Relaxed point defects in Co4GeC13O13 (P-1)

Each is one defect in a periodic cell, named by the atoms that it adds and removes. Nearby atoms may have rearranged, and its site needn't be the most stable one. Unless it was free, the lattice is the bulk crystal's, which may come from another functional.

Fe in place of one Co atom (C52Co15FeGe4O52, charge -1), loosely relaxed in r2SCAN+rVV10:
124
Lattice="-4.8323 7.9991 -0.0406 -10.8554 -8.0267 -0.0389 -3.8515 1.1639 14.7819" pbc="T T T"
O -8.774 -5.699 0.067
O -5.746 2.306 0.068
C -9.839 -5.932 0.438
C -14.341 -1.305 0.366
C -6.435 -1.307 0.413
C -6.813 2.097 0.444
Co -11.495 -6.226 1.029
Co -8.477 1.793 1.02
C -12.399 -4.718 1.283
O -13.833 -0.911 1.332
C -9.375 3.302 1.26
O -5.932 -0.922 1.369
O -9.933 4.294 1.425
O -12.942 -3.725 1.482
C -8.926 0.31 1.866
C -1.078 0.303 1.898
O -7.86 -3.411 2.16
O -4.81 4.587 2.214
O -9.225 -0.661 2.411
O -6.207 7.337 2.413
O -11.746 1.435 2.596
O -3.909 1.435 2.638
C -8.602 -3.661 3.009
C -5.576 4.356 3.042
Ge -10.699 -5.754 3.157
Ge -7.692 2.273 3.167
C -12.621 1.471 3.349
C -4.781 1.482 3.394
O -11.681 -1.919 3.642
O -8.678 6.096 3.618
C -10.934 -2.758 3.894
C -7.931 5.262 3.887
Co -9.757 -4.006 4.267
Co -6.76 4.015 4.283
O -14.691 -1.297 4.439
O -6.86 -1.28 4.477
C -14.382 -0.189 4.473
C -6.549 -0.172 4.525
Co -13.906 1.5 4.53
Co -6.069 1.516 4.576
O -13.841 -4.171 4.787
O -10.831 3.852 4.776
C -12.861 -4.742 4.997
C -9.857 3.275 4.998
Co -11.418 -5.673 5.324
Co -8.417 2.338 5.327
C -12.178 -7.24 5.476
C -9.184 0.774 5.49
O -9.727 -0.236 5.616
O -6.696 7.774 5.595
C -9.031 -3.421 5.789
C -6.033 4.603 5.806
C -13.078 1.674 6.093
C -5.237 1.705 6.138
O -12.02 -1.908 6.661
O -9.005 6.123 6.656
O -8.599 -2.977 6.757
O -5.588 5.049 6.767
C -10.865 -5.261 6.964
C -7.861 2.754 6.968
O -12.486 1.693 7.083
O -4.639 1.74 7.122
O -14.901 -0.597 7.571
O -7.079 -0.561 7.589
C -11.683 -1.64 7.732
C -8.68 6.395 7.733
O -13.97 -3.913 7.946
O -10.942 4.088 7.92
O -10.534 -4.994 8.037
O -7.525 3.019 8.038
C -14.305 -0.573 8.558
C -6.481 -0.548 8.58
C -13.528 -3.474 8.912
C -10.506 4.543 8.885
O -12.84 -6.641 9.092
O -9.814 1.354 9.071
C -10.353 0.343 9.201
C -7.372 8.379 9.227
Co -11.12 -1.222 9.364
Co -8.136 6.82 9.366
C -9.678 -2.162 9.692
C -6.699 5.908 9.748
O -8.709 -2.746 9.909
O -5.713 5.348 9.975
Co -13.462 -0.39 10.113
Co -5.655 -0.381 10.139
C -12.99 1.3 10.164
C -5.158 1.296 10.215
O -12.684 2.409 10.21
O -4.844 2.405 10.264
Co -12.787 -2.889 10.428
Co -9.787 5.141 10.398
C -11.61 -4.139 10.808
C -8.599 3.918 10.801
O -10.85 -4.964 11.065
O -7.851 3.083 11.073
C -14.738 -0.351 11.313
C -6.92 -0.355 11.336
Ge -11.844 -1.143 11.52
Ge -8.846 6.896 11.568
C -13.946 -3.238 11.691
C -10.918 4.805 11.674
O -15.587 -0.299 12.091
O -7.79 -0.31 12.099
O -13.3 -6.19 12.314
O -10.3 1.801 12.266
O -14.681 -3.476 12.545
O -11.65 4.545 12.531
C -18.459 0.834 12.822
C -10.597 0.831 12.811
O -9.582 -3.147 13.25
O -13.579 2.072 13.311
O -6.566 4.904 13.345
C -10.135 -2.153 13.414
O -5.796 2.122 13.365
C -7.156 5.896 13.481
Co -11.043 -0.651 13.667
Fe -8.09 7.377 13.678
C -12.699 -0.96 14.25
C -13.077 2.456 14.267
C -5.264 2.478 14.313
C -9.712 7.046 14.295
O -13.758 -1.187 14.64
O -10.774 6.798 14.709

Fe in place of one Co atom (C52Co15FeGe4O52, charge +1), loosely relaxed in r2SCAN+rVV10:
124
Lattice="-4.8323 7.9991 -0.0406 -10.8554 -8.0267 -0.0389 -3.8515 1.1639 14.7819" pbc="T T T"
O -8.696 -5.69 0.035
O -5.837 2.302 0.094
C -14.302 -1.307 0.38
C -6.45 -1.334 0.432
C -9.747 -5.884 0.452
C -6.905 2.069 0.456
Co -8.564 1.747 1.025
Co -11.405 -6.15 1.085
C -12.307 -4.624 1.276
O -13.821 -0.91 1.345
C -9.515 3.222 1.288
O -12.856 -3.627 1.418
O -5.935 -0.944 1.379
O -10.114 4.185 1.476
C -9.038 0.269 1.873
C -1.025 0.358 1.915
O -4.807 4.621 2.175
O -7.974 -3.415 2.356
O -9.376 -0.689 2.42
O -6.172 7.376 2.384
O -3.851 1.489 2.649
O -11.992 1.414 2.678
C -5.584 4.371 2.993
Ge -7.713 2.262 3.132
Ge -10.66 -5.704 3.197
C -8.694 -3.652 3.218
C -4.755 1.513 3.372
C -12.803 1.457 3.495
O -8.701 6.085 3.545
O -11.821 -1.949 3.784
C -7.957 5.249 3.814
C -11.075 -2.757 4.108
Co -6.771 4.019 4.221
O -6.846 -1.269 4.415
Co -9.845 -3.961 4.538
C -6.534 -0.161 4.464
Co -6.061 1.529 4.53
O -14.825 -1.25 4.647
C -14.5 -0.152 4.738
O -13.98 -4.047 4.793
Fe -14.006 1.555 4.809
O -10.87 3.815 4.817
C -13.03 -4.653 5.003
C -9.869 3.272 5.011
Co -11.597 -5.658 5.267
Co -8.412 2.351 5.304
C -12.395 -7.225 5.435
C -9.171 0.785 5.397
O -9.726 -0.227 5.454
O -6.914 7.795 5.525
C -6.095 4.613 5.764
C -9.025 -3.061 5.869
C -12.753 1.353 6.069
C -5.25 1.721 6.103
C -9.942 -5.324 6.181
O -8.535 -2.519 6.744
O -12.026 -1.938 6.718
O -5.689 5.064 6.74
O -9.03 6.002 6.676
O -11.94 1.248 6.872
C -7.87 2.738 6.964
O -4.658 1.76 7.091
O -10.185 -5.144 7.332
O -14.969 -0.573 7.615
O -6.982 -0.416 7.58
C -8.696 6.313 7.737
C -11.68 -1.663 7.788
O -14.026 -3.889 7.932
O -7.556 2.989 8.042
O -11.106 4.095 8.004
C -14.34 -0.576 8.584
C -6.42 -0.452 8.586
O -12.829 -6.674 8.876
C -13.574 -3.461 8.9
C -10.599 4.556 8.929
C -7.354 8.358 9.084
O -9.792 1.33 9.154
C -10.336 0.32 9.267
Co -8.121 6.804 9.346
Co -11.109 -1.245 9.408
C -9.658 -2.165 9.742
C -6.673 5.889 9.713
O -8.677 -2.736 9.946
O -5.696 5.324 9.951
Co -13.469 -0.412 10.124
C -12.99 1.278 10.149
Co -5.62 -0.33 10.167
C -5.117 1.35 10.243
O -12.682 2.387 10.161
O -4.796 2.455 10.295
Co -12.802 -2.911 10.413
Co -9.798 5.152 10.413
C -11.609 -4.17 10.691
C -8.621 3.899 10.794
O -10.844 -5.012 10.867
O -7.87 3.072 11.069
C -14.727 -0.38 11.34
C -6.917 -0.304 11.341
Ge -11.864 -1.177 11.546
Ge -8.827 6.892 11.508
C -13.916 -3.27 11.706
C -10.934 4.812 11.695
O -15.574 -0.343 12.124
O -7.787 -0.261 12.099
O -13.229 -6.237 12.25
O -10.347 1.787 12.304
O -14.634 -3.527 12.574
O -11.659 4.563 12.558
C -18.396 0.805 12.759
C -10.638 0.812 12.842
O -9.588 -3.161 13.226
O -13.612 2.05 13.277
O -6.576 4.864 13.29
C -10.147 -2.174 13.412
O -5.69 2.141 13.428
C -7.133 5.86 13.431
Co -11.07 -0.683 13.691
Co -8.029 7.373 13.668
C -9.694 7.074 14.234
C -12.714 -1.013 14.289
C -13.134 2.419 14.251
C -5.176 2.533 14.369
O -10.755 6.857 14.625
O -13.763 -1.266 14.696

Fe in place of one Co atom (C52Co15FeGe4O52, atomic moments summing to 0.8 μB), loosely relaxed in r2SCAN+rVV10:
124
Lattice="-4.8323 7.9991 -0.0406 -10.8554 -8.0267 -0.0389 -3.8515 1.1639 14.7819" pbc="T T T"
O -8.788 -5.647 0.029
O -5.813 2.196 0.071
C -14.067 -1.286 0.286
C -9.834 -5.887 0.448
C -6.443 -1.299 0.45
C -6.887 2.015 0.443
Co -8.549 1.758 1.013
Co -11.477 -6.206 1.061
O -13.565 -0.872 1.234
C -12.37 -4.7 1.338
C -9.439 3.269 1.275
O -5.955 -0.93 1.419
O -9.976 4.271 1.449
O -12.91 -3.701 1.522
C -9.016 0.28 1.866
C -1.041 0.334 1.962
O -4.863 4.581 2.077
O -7.885 -3.385 2.171
O -9.316 -0.687 2.415
O -6.161 7.37 2.484
O -3.923 1.42 2.573
O -11.748 1.483 2.61
C -5.596 4.332 2.933
C -8.601 -3.639 3.039
Ge -7.71 2.236 3.132
Ge -10.67 -5.739 3.209
C -4.788 1.456 3.338
C -12.606 1.497 3.384
O -8.652 6.091 3.605
O -11.68 -1.936 3.717
C -7.909 5.248 3.855
C -10.919 -2.762 3.965
Co -6.733 3.991 4.212
Co -9.729 -4.005 4.32
O -14.641 -1.311 4.417
O -6.871 -1.301 4.467
C -14.344 -0.201 4.486
C -6.553 -0.195 4.492
Co -6.068 1.493 4.528
Co -13.887 1.494 4.57
O -10.81 3.843 4.728
O -13.849 -4.238 4.763
C -12.86 -4.779 5.006
C -9.839 3.267 4.96
Co -8.398 2.334 5.303
Co -11.394 -5.663 5.375
C -9.172 0.775 5.493
C -12.11 -7.247 5.565
O -9.717 -0.23 5.645
C -5.956 4.555 5.719
O -6.593 7.752 5.707
C -8.974 -3.424 5.831
C -13.077 1.675 6.143
C -5.217 1.662 6.082
O -9.065 6.266 6.585
O -12.051 -1.883 6.68
O -5.472 4.978 6.671
O -8.518 -2.988 6.792
C -7.825 2.755 6.933
C -10.867 -5.198 7.011
O -12.499 1.712 7.14
O -4.609 1.676 7.062
O -14.904 -0.608 7.609
O -7.134 -0.562 7.65
C -8.683 6.479 7.653
C -11.744 -1.618 7.759
O -10.834 4.075 7.864
O -13.897 -3.963 7.978
O -7.484 3.022 8.002
O -10.564 -4.899 8.083
C -6.478 -0.589 8.598
C -14.34 -0.544 8.612
C -10.398 4.505 8.836
C -13.534 -3.473 8.952
O -9.847 1.339 9.085
O -12.716 -6.662 9.175
C -10.415 0.345 9.227
C -7.264 8.362 9.222
Co -8.066 6.807 9.285
Co -11.214 -1.203 9.408
C -6.639 5.821 9.519
C -9.773 -2.142 9.747
O -5.679 5.207 9.693
O -8.796 -2.713 9.967
Co -5.565 -0.438 10.12
C -5.11 1.256 10.122
O -4.832 2.373 10.121
Co -13.54 -0.322 10.184
C -13.028 1.358 10.211
O -12.7 2.461 10.236
Co -9.666 5.093 10.355
Co -12.904 -2.833 10.497
C -8.491 3.841 10.739
C -11.753 -4.067 10.986
O -7.742 3.01 11.01
O -11.02 -4.896 11.305
C -6.819 -0.403 11.339
C -14.838 -0.232 11.352
Ge -8.71 6.82 11.474
Ge -11.912 -1.097 11.573
C -10.811 4.74 11.623
C -14.179 -3.11 11.66
O -7.678 -0.358 12.109
O -15.718 -0.148 12.095
O -10.208 1.774 12.25
O -13.688 -6.035 12.272
O -15.016 -3.299 12.434
O -11.545 4.498 12.481
C -10.545 0.831 12.819
C -18.627 0.943 12.757
O -9.458 -3.057 13.216
O -13.633 2.076 13.281
C -10.067 -2.101 13.403
O -5.749 2.094 13.406
Fe -7.895 7.362 13.602
Co -11.026 -0.635 13.688
O -7.233 4.487 13.726
C -7.47 5.612 13.684
C -12.679 -0.962 14.259
C -13.146 2.438 14.254
C -9.558 7.234 14.259
C -5.25 2.482 14.363
O -13.745 -1.204 14.626
O -10.629 7.095 14.667

N in place of one O atom (C52Co16Ge4NO51, charge -1), loosely relaxed in r2SCAN+rVV10:
124
Lattice="-4.8323 7.9991 -0.0406 -10.8554 -8.0267 -0.0389 -3.8515 1.1639 14.7819" pbc="T T T"
O -5.767 2.31 0.038
N -8.737 -5.447 0.089
C -14.26 -1.292 0.387
C -6.48 -1.325 0.427
C -6.823 2.087 0.44
C -9.789 -5.798 0.471
Co -8.476 1.792 1.036
Co -11.548 -6.242 1.061
C -12.459 -4.759 1.274
O -13.734 -0.935 1.338
C -9.364 3.31 1.267
O -13.052 -3.777 1.418
O -5.96 -0.925 1.368
O -9.892 4.319 1.422
C -8.931 0.316 1.896
C -1.128 0.301 1.916
O -4.902 4.62 2.14
O -7.744 -3.281 2.267
O -6.286 7.33 2.425
O -9.233 -0.645 2.454
O -11.649 1.444 2.599
O -3.986 1.418 2.586
C -8.526 -3.612 3.046
C -5.622 4.378 3.007
Ge -10.622 -5.766 3.085
Ge -7.7 2.282 3.182
C -12.546 1.478 3.326
C -4.821 1.483 3.379
O -11.675 -1.982 3.574
O -8.706 6.099 3.67
C -10.917 -2.809 3.839
C -7.943 5.275 3.92
Co -9.719 -4.02 4.253
Co -6.761 4.026 4.286
O -14.655 -1.295 4.386
C -14.337 -0.187 4.422
O -6.855 -1.266 4.549
Co -13.846 1.493 4.493
C -6.549 -0.157 4.571
Co -6.075 1.532 4.598
O -13.788 -4.264 4.663
O -10.827 3.891 4.824
C -12.795 -4.807 4.904
C -9.859 3.3 5.029
Co -11.354 -5.702 5.303
Co -8.42 2.356 5.347
C -12.112 -7.263 5.449
C -9.19 0.791 5.499
O -9.73 -0.22 5.625
O -6.651 7.761 5.585
C -9.037 -3.435 5.789
C -6.008 4.61 5.797
C -13.042 1.671 6.062
C -5.221 1.717 6.147
O -11.986 -1.886 6.659
O -9.016 6.152 6.669
O -8.63 -2.986 6.769
O -5.558 5.049 6.759
C -10.841 -5.285 6.954
C -7.853 2.771 6.979
O -12.467 1.697 7.065
O -4.62 1.735 7.13
O -14.884 -0.601 7.558
O -7.079 -0.564 7.641
C -11.665 -1.62 7.734
C -8.687 6.414 7.744
O -13.929 -3.918 7.903
O -10.547 -5.02 8.04
O -7.516 3.041 8.05
O -10.949 4.127 7.966
C -14.296 -0.563 8.549
C -6.482 -0.539 8.628
C -13.501 -3.47 8.872
C -10.516 4.568 8.936
O -12.842 -6.634 9.115
O -9.822 1.375 9.092
C -10.365 0.365 9.221
C -7.363 8.382 9.234
Co -11.127 -1.201 9.38
Co -8.134 6.819 9.385
C -9.689 -2.13 9.73
C -6.691 5.881 9.698
O -5.712 5.304 9.898
O -8.713 -2.702 9.96
Co -13.476 -0.376 10.117
Co -5.643 -0.352 10.185
C -12.995 1.312 10.17
C -5.164 1.337 10.214
O -12.682 2.419 10.218
O -4.856 2.446 10.228
Co -12.798 -2.882 10.404
Co -9.789 5.154 10.458
C -11.624 -4.122 10.818
C -8.614 3.902 10.834
O -10.87 -4.95 11.085
O -7.87 3.06 11.084
C -14.772 -0.337 11.289
C -6.916 -0.311 11.381
Ge -11.874 -1.148 11.541
C -14.006 -3.219 11.626
Ge -8.841 6.905 11.553
C -10.952 4.81 11.711
O -15.648 -0.29 12.04
O -7.783 -0.264 12.144
O -13.31 -6.182 12.269
O -10.335 1.772 12.296
O -14.803 -3.442 12.424
O -11.702 4.561 12.553
C -10.643 0.801 12.839
C -18.431 0.858 12.794
O -9.671 -3.198 13.318
O -13.608 2.061 13.343
O -5.581 2.096 13.302
O -6.648 4.851 13.273
C -7.155 5.868 13.445
C -10.232 -2.209 13.474
Co -11.099 -0.672 13.689
Co -8.032 7.393 13.677
C -12.77 -0.95 14.276
C -13.101 2.447 14.296
C -5.148 2.463 14.307
C -9.688 7.105 14.267
O -10.753 6.87 14.637
O -13.842 -1.105 14.658

N in place of one O atom (C52Co16Ge4NO51, charge +1), loosely relaxed in r2SCAN+rVV10:
124
Lattice="-4.8323 7.9991 -0.0406 -10.8554 -8.0267 -0.0389 -3.8515 1.1639 14.7819" pbc="T T T"
O -5.797 2.409 0.041
O -8.812 -5.713 0.103
C -14.369 -1.428 0.336
C -6.39 -1.23 0.437
C -6.848 2.164 0.447
C -9.882 -5.95 0.46
Co -11.553 -6.264 0.988
Co -8.495 1.845 1.043
C -12.487 -4.776 1.221
O -13.879 -1.055 1.297
C -9.393 3.348 1.331
O -13.078 -3.801 1.358
O -5.895 -0.86 1.401
O -9.935 4.346 1.511
C -8.912 0.339 1.877
C -1.212 0.312 1.902
O -7.851 -3.417 2.14
O -4.991 4.707 2.133
O -9.196 -0.649 2.397
O -6.409 7.372 2.42
O -11.763 1.401 2.538
O -3.973 1.549 2.533
C -8.607 -3.672 2.973
C -5.676 4.427 3.02
Ge -10.744 -5.771 3.139
Ge -7.703 2.311 3.192
C -12.638 1.447 3.291
C -4.809 1.559 3.331
O -11.717 -1.961 3.525
C -10.964 -2.787 3.802
O -8.718 6.131 3.9
C -7.952 5.292 4.081
Co -9.785 -4.025 4.213
Co -6.751 4.03 4.334
O -14.749 -1.314 4.352
O -6.836 -1.256 4.409
C -14.426 -0.209 4.399
C -6.52 -0.152 4.476
Co -13.929 1.473 4.469
Co -6.04 1.538 4.569
O -13.842 -4.174 4.778
C -12.868 -4.754 4.991
O -10.825 3.873 5.026
C -9.842 3.282 5.153
Co -11.419 -5.683 5.316
C -9.184 0.76 5.433
Co -8.392 2.318 5.356
C -12.174 -7.247 5.545
O -9.739 -0.249 5.516
C -9.063 -3.389 5.716
O -6.678 7.771 5.735
C -5.966 4.575 5.844
C -13.078 1.587 6.024
C -5.127 1.664 6.09
O -8.629 -2.894 6.659
O -11.975 -1.888 6.652
O -5.489 4.993 6.803
C -10.832 -5.244 6.937
O -12.462 1.535 6.998
O -4.475 1.638 7.043
C -7.74 2.623 6.971
N -8.766 5.791 7.23
O -7.014 -0.546 7.452
O -14.849 -0.56 7.604
C -11.676 -1.61 7.727
O -10.496 -4.969 8.007
O -13.857 -3.926 7.973
O -7.338 2.8 8.043
O -11.689 3.822 8.282
C -9.096 5.557 8.338
C -6.415 -0.516 8.427
C -14.274 -0.531 8.603
C -13.443 -3.462 8.939
C -10.974 4.309 9.019
O -9.936 1.446 9.064
O -12.767 -6.611 9.16
C -10.447 0.417 9.195
C -7.273 8.398 9.245
Co -11.153 -1.167 9.379
Co -8.02 6.829 9.388
C -6.506 5.936 9.612
C -9.692 -2.047 9.742
O -5.545 5.356 9.847
O -8.696 -2.577 9.997
Co -5.588 -0.375 10.024
C -5.105 1.314 10.035
O -4.821 2.425 10.077
Co -9.739 5.098 10.058
Co -13.49 -0.371 10.195
C -13.041 1.314 10.365
Co -12.757 -2.862 10.477
O -12.75 2.42 10.513
C -8.568 3.788 10.507
C -11.559 -4.079 10.884
O -7.844 2.981 10.864
O -10.806 -4.906 11.159
C -6.934 -0.249 11.173
C -14.804 -0.409 11.34
Ge -8.847 6.985 11.449
C -10.696 4.966 11.542
Ge -11.825 -1.098 11.561
C -13.943 -3.231 11.7
O -7.806 -0.122 11.91
O -15.703 -0.414 12.07
O -10.308 1.913 12.292
O -13.25 -6.22 12.368
O -14.72 -3.499 12.511
O -11.351 4.806 12.471
C -18.433 0.795 12.807
C -10.585 0.933 12.836
O -9.3 -2.925 13.203
O -6.701 4.772 13.163
O -5.698 2.049 13.269
C -7.232 5.772 13.349
C -9.957 -2.001 13.394
O -13.705 2.116 13.395
Co -8.111 7.303 13.593
Co -10.973 -0.574 13.673
C -9.786 7.096 14.196
C -12.62 -0.943 14.254
C -5.24 2.423 14.256
C -13.154 2.503 14.324
O -13.681 -1.201 14.618
O -10.852 6.952 14.595

N in place of one O atom (C52Co16Ge4NO51, atomic moments summing to 0.9 μB), loosely relaxed in r2SCAN+rVV10:
124
Lattice="-4.8323 7.9991 -0.0406 -10.8554 -8.0267 -0.0389 -3.8515 1.1639 14.7819" pbc="T T T"
O -5.73 2.311 0.049
N -8.758 -5.317 0.086
C -9.815 -5.669 0.449
C -14.252 -1.292 0.403
C -6.455 -1.309 0.402
C -6.79 2.087 0.442
Co -11.492 -6.321 1.008
Co -8.447 1.792 1.031
C -9.318 3.323 1.241
C -12.541 -4.891 1.309
O -5.927 -0.916 1.341
O -13.728 -0.943 1.361
O -9.833 4.341 1.379
O -13.125 -3.926 1.497
C -8.899 0.309 1.878
C -1.372 0.352 1.963
O -4.953 4.722 2.171
O -7.686 -3.311 2.262
O -9.197 -0.661 2.425
O -1.741 -0.568 2.537
O -11.631 1.421 2.596
O -3.974 1.52 2.606
C -8.474 -3.63 3.037
C -5.663 4.425 3.032
Ge -10.604 -5.787 3.105
Ge -7.699 2.274 3.19
C -12.521 1.444 3.327
C -4.82 1.535 3.394
O -11.651 -2.002 3.551
O -8.781 6.046 3.729
C -10.89 -2.823 3.819
C -7.999 5.236 3.97
Co -9.695 -4.042 4.222
Co -6.776 4.025 4.312
O -14.638 -1.351 4.426
O -6.85 -1.271 4.539
C -14.324 -0.244 4.455
Co -13.841 1.446 4.479
C -6.54 -0.163 4.566
Co -6.072 1.531 4.605
O -13.79 -4.233 4.711
C -12.805 -4.794 4.924
O -10.861 3.828 4.856
C -9.879 3.256 5.053
Co -11.357 -5.709 5.278
Co -8.421 2.335 5.351
C -12.114 -7.272 5.46
C -9.181 0.766 5.493
O -9.718 -0.249 5.603
O -6.639 7.749 5.612
C -9.024 -3.451 5.768
C -6.022 4.598 5.826
C -13.055 1.663 6.056
C -5.22 1.704 6.158
O -11.964 -1.905 6.644
O -8.625 -2.993 6.743
O -9.033 6.152 6.69
O -5.566 5.037 6.786
C -10.845 -5.275 6.927
C -7.86 2.742 6.991
O -12.487 1.723 7.057
O -4.61 1.717 7.136
O -14.865 -0.589 7.534
C -11.656 -1.63 7.722
O -7.094 -0.582 7.657
C -8.695 6.412 7.762
O -13.907 -3.92 7.889
O -10.558 -4.997 8.009
O -10.966 4.125 7.991
O -7.523 3.009 8.061
C -14.289 -0.562 8.534
C -6.487 -0.55 8.637
C -13.495 -3.469 8.863
C -10.521 4.569 8.952
O -12.818 -6.642 9.094
O -9.836 1.378 9.084
C -10.375 0.365 9.209
C -7.346 8.38 9.228
Co -11.134 -1.202 9.368
Co -8.125 6.823 9.395
C -9.687 -2.118 9.723
C -6.685 5.877 9.705
O -5.711 5.295 9.904
O -8.709 -2.684 9.959
Co -13.482 -0.377 10.107
Co -5.637 -0.35 10.189
C -13.005 1.312 10.166
C -5.156 1.339 10.192
O -12.696 2.42 10.212
O -4.842 2.446 10.198
Co -12.798 -2.876 10.396
Co -9.786 5.157 10.471
C -11.619 -4.114 10.802
C -8.609 3.91 10.85
O -10.862 -4.941 11.061
O -7.86 3.072 11.104
C -14.774 -0.348 11.279
C -6.912 -0.297 11.383
Ge -11.876 -1.143 11.525
C -13.994 -3.219 11.623
Ge -8.838 6.911 11.556
C -10.949 4.819 11.726
O -15.649 -0.309 12.034
O -7.772 -0.239 12.151
O -13.257 -6.188 12.27
O -10.332 1.796 12.275
O -14.781 -3.45 12.432
O -11.7 4.575 12.567
C -10.634 0.823 12.816
C -18.393 0.854 12.791
O -5.617 2.137 13.196
O -9.667 -3.182 13.303
O -13.593 2.077 13.34
O -6.635 4.867 13.328
C -10.22 -2.187 13.453
C -7.156 5.883 13.467
Co -11.086 -0.652 13.668
Co -8.023 7.411 13.696
C -5.134 2.43 14.188
C -12.751 -0.922 14.258
C -13.076 2.458 14.288
C -9.682 7.126 14.271
O -13.822 -1.092 14.643
O -10.749 6.907 14.649

One O vacancy (C52Co16Ge4O51), relaxed in r2SCAN+rVV10:
123
Lattice="-4.8323 7.9991 -0.0406 -20.5201 7.9714 -0.1201 -8.6838 9.163 14.7413" pbc="T T T"
O -5.811 2.304 -0.018
O -6.854 5.58 0
O -18.441 10.303 0.02
C -11.286 6.641 0.346
C -11.696 10.067 0.322
C -19.496 10.078 0.399
C -23.933 14.699 0.498
Co -13.345 9.748 0.915
Co -21.149 9.77 0.983
C -14.263 11.242 1.173
O -10.789 7.027 1.295
C -22.033 11.279 1.266
O -14.824 12.219 1.347
O -23.425 15.065 1.447
O -22.56 12.272 1.466
C -13.794 8.269 1.77
C -5.91 8.315 1.91
O -17.587 12.555 2.042
O -4.798 4.549 2.226
O -14.103 7.309 2.311
O -6.202 7.351 2.454
O -16.625 9.339 2.551
O -8.722 9.407 2.673
C -18.284 12.312 2.918
C -5.581 4.316 3.03
Ge -20.345 10.235 3.129
Ge -12.536 10.237 3.06
C -17.468 9.404 3.325
C -9.614 9.447 3.392
O -8.679 6.062 3.556
O -21.304 14.052 3.636
C -7.947 5.23 3.832
C -20.557 13.225 3.89
Co -19.376 11.976 4.232
Co -11.618 11.978 4.199
O -11.757 6.7 4.319
C -11.44 7.795 4.402
O -24.369 14.689 4.439
Co -18.727 9.47 4.53
Co -10.956 9.475 4.507
O -15.71 11.746 4.459
C -24.052 15.787 4.471
O -23.493 11.808 4.735
C -14.748 11.198 4.751
C -22.518 11.246 4.947
Co -13.312 10.318 5.203
Co -21.072 10.322 5.274
C -14.047 8.75 5.424
C -26.698 16.772 5.41
O -19.392 15.738 5.549
O -6.746 7.814 5.654
C -18.531 12.547 5.7
C -10.912 12.563 5.733
C -17.863 9.69 6.067
C -10.223 9.657 6.115
O -14.537 13.746 6.356
O -17.97 12.971 6.6
O -21.752 14.088 6.562
O -5.644 5 6.733
C -12.855 10.827 6.845
C -20.494 10.774 6.893
O -17.24 9.772 7.024
O -9.71 9.697 7.138
C -14.576 13.953 7.503
O -24.627 15.318 7.488
C -21.413 14.356 7.622
O -28.502 20.022 7.818
O -20.149 11.068 7.944
O -12.591 11.156 7.908
O -17.208 15.849 7.896
C -24.044 15.349 8.472
O -27.294 17.156 8.497
C -16.444 15.725 8.736
C -14.581 14.111 8.805
C -28.049 20.473 8.763
C -7.323 8.228 8.935
O -14.833 9.407 9.016
C -20.15 16.376 9.095
Co -20.857 14.784 9.254
Co -12.917 14.793 9.53
C -19.39 13.887 9.564
C -11.472 13.888 9.738
O -18.407 13.337 9.765
O -10.511 13.271 9.861
Co -23.21 15.548 10.03
Co -15.285 15.546 10.045
C -22.794 17.25 10.019
O -22.534 18.361 9.995
C -9.802 9.191 10.189
O -9.475 10.281 10.277
Co -22.477 13.07 10.316
Co -14.5 13.192 10.467
C -26.124 19.834 10.649
C -13.416 11.875 10.74
O -12.684 11.014 10.932
O -25.384 19.002 10.909
C -24.471 15.574 11.233
C -15.843 12.525 11.354
Ge -21.553 14.831 11.418
C -16.414 15.448 11.385
C -28.451 20.715 11.54
Ge -13.545 14.792 11.681
O -25.32 15.613 12.003
O -16.654 12.145 12.071
O -19.837 17.687 12.147
O -17.213 15.453 12.207
O -27.728 17.755 12.308
O -29.183 20.464 12.385
C -20.198 16.751 12.695
C -28.052 16.812 12.867
O -19.242 12.817 13.131
O -23.318 17.986 13.212
C -19.806 13.794 13.301
O -10.572 10.077 13.369
O -11.353 12.901 13.392
C -11.908 13.881 13.581
Co -20.712 15.296 13.555
Co -12.834 15.373 13.823
C -22.371 15.004 14.13
C -22.798 18.386 14.141
C -10.073 10.461 14.316
C -14.49 15.018 14.377
O -28.261 22.788 14.463
